Relaxed structures: P63/mmc Er(10-11) on F-43m BN(110)

2 cells of Er(10-11) on 5 of BN(110), with [1-210] along [001]; the film is strained by +1.2% and +0.9% in the plane and −0.8% along its normal. The learned potential PET-MAD placed the film on the substrate, for up to three pairs of terminations. DFT then relaxed up to 6 Å on each side of the interface, with the rest of the substrate held and the rest of the film rigid, and the same atoms of each slab alone.

The interface (B55Er20N55), relaxed in r2SCAN+rVV10:
130
Lattice="0 3.6106 0 -12.7653 0 0 0 0 40.32" pbc="T T F"
N -11.489 2.765 7.11
N -8.936 2.765 7.11
N -6.383 2.765 7.11
N -3.83 2.765 7.11
N -1.277 2.765 7.11
B -10.213 3.421 7.329
B -7.66 3.421 7.329
B -5.107 3.421 7.329
B -2.554 3.421 7.329
B -0.001 3.421 7.329
B -11.489 1.801 8.332
B -8.936 1.801 8.332
B -6.383 1.801 8.332
B -3.83 1.801 8.332
B -1.277 1.801 8.332
N -10.213 0.923 8.35
N -7.66 0.923 8.35
N -5.106 0.923 8.35
N -2.553 0.923 8.35
N 0 0.923 8.35
N -11.489 2.706 9.657
N -8.936 2.706 9.657
N -6.383 2.706 9.657
N -3.83 2.706 9.657
N -1.277 2.706 9.657
B -10.212 3.607 9.674
B -7.659 3.607 9.674
B -5.106 3.607 9.674
B -2.553 3.607 9.674
B 0 3.607 9.674
N -10.212 0.903 10.926
N -7.659 0.903 10.926
N -5.106 0.903 10.926
N -2.553 0.903 10.926
N 0 0.903 10.926
B -11.489 1.805 10.926
B -8.936 1.805 10.926
B -6.383 1.805 10.926
B -3.83 1.805 10.926
B -1.276 1.805 10.926
B -10.212 0 12.202
B -7.659 0 12.202
B -5.106 0 12.202
B -2.553 0 12.202
B 0 0 12.202
N -11.489 2.708 12.202
N -8.936 2.708 12.202
N -6.383 2.708 12.202
N -3.83 2.708 12.202
N -1.276 2.708 12.202
N -10.212 0.903 13.479
N -7.659 0.903 13.479
N -5.106 0.903 13.479
N -2.553 0.903 13.479
N 0 0.903 13.479
B -11.489 1.805 13.479
B -8.936 1.805 13.479
B -6.383 1.805 13.479
B -3.83 1.805 13.479
B -1.276 1.805 13.479
B -10.212 0 14.755
B -7.659 0 14.755
B -5.106 0 14.755
B -2.553 0 14.755
B 0 0 14.755
N -11.489 2.708 14.755
N -8.936 2.708 14.755
N -6.383 2.708 14.755
N -3.83 2.708 14.755
N -1.276 2.708 14.755
N -10.212 0.903 16.032
N -7.659 0.903 16.032
N -5.106 0.903 16.032
N -2.553 0.903 16.032
N 0 0.903 16.032
B -11.489 1.805 16.032
B -8.936 1.805 16.032
B -6.383 1.805 16.032
B -3.83 1.805 16.032
B -1.276 1.805 16.032
B -10.207 0.003 17.324
B -7.666 0.004 17.322
B -2.555 0 17.301
N -11.49 2.701 17.31
N -8.937 2.712 17.332
N -6.388 2.704 17.309
N -3.832 2.71 17.29
N -1.276 2.704 17.289
B -5.11 3.6 17.283
B -0.001 3.589 17.279
N -10.223 0.914 18.619
N -7.658 0.92 18.625
N -5.093 0.91 18.586
N -2.555 0.915 18.565
N -0.009 0.891 18.587
B -11.49 1.785 18.597
B -8.942 1.819 18.646
B -6.381 1.789 18.606
B -3.811 1.801 18.585
B -1.299 1.781 18.576
B -5.068 3.442 19.62
B -0.046 3.395 19.619
B -2.548 0.015 19.833
N -6.337 2.742 19.849
N -3.822 2.731 19.809
N -1.291 2.69 19.806
B -7.622 3.535 19.839
N -11.542 2.732 19.89
N -8.942 2.758 19.939
B -10.257 3.547 19.88
Er -8.917 1.076 21.743
Er -2.635 2.119 21.714
Er -12.038 1.305 21.756
Er -6.065 2.706 22.123
Er -10.459 2.866 24.408
Er -4.095 0.848 24.474
Er -1.052 2.833 24.703
Er -7.508 0.959 24.795
Er -11.978 0.978 27.024
Er -5.596 2.783 27.024
Er -2.661 0.975 27.474
Er -9.044 2.781 27.474
Er -7.128 0.975 29.82
Er -0.746 2.78 29.82
Er -10.563 0.974 30.3
Er -4.18 2.78 30.3
Er -2.238 0.972 32.483
Er -8.62 2.777 32.483
Er -5.674 0.975 32.925
Er -12.057 2.78 32.925

The strained slab of P63/mmc Er(10-11) alone (Er20), relaxed in r2SCAN+rVV10:
20
Lattice="0 3.6106 0 -12.7653 0 0 0 0 25.6" pbc="T T F"
Er -8.64 0.829 7.37
Er -2.258 2.635 7.37
Er -12.14 0.829 7.768
Er -5.757 2.634 7.769
Er -3.82 0.829 9.887
Er -10.202 2.635 9.887
Er -7.239 0.829 10.353
Er -0.856 2.635 10.353
Er -11.703 0.83 12.579
Er -5.32 2.635 12.579
Er -2.386 0.828 13.029
Er -8.768 2.633 13.029
Er -6.853 0.827 15.374
Er -0.47 2.633 15.374
Er -10.288 0.827 15.855
Er -3.905 2.632 15.855
Er -1.962 0.824 18.038
Er -8.345 2.629 18.038
Er -5.399 0.827 18.48
Er -11.781 2.633 18.48
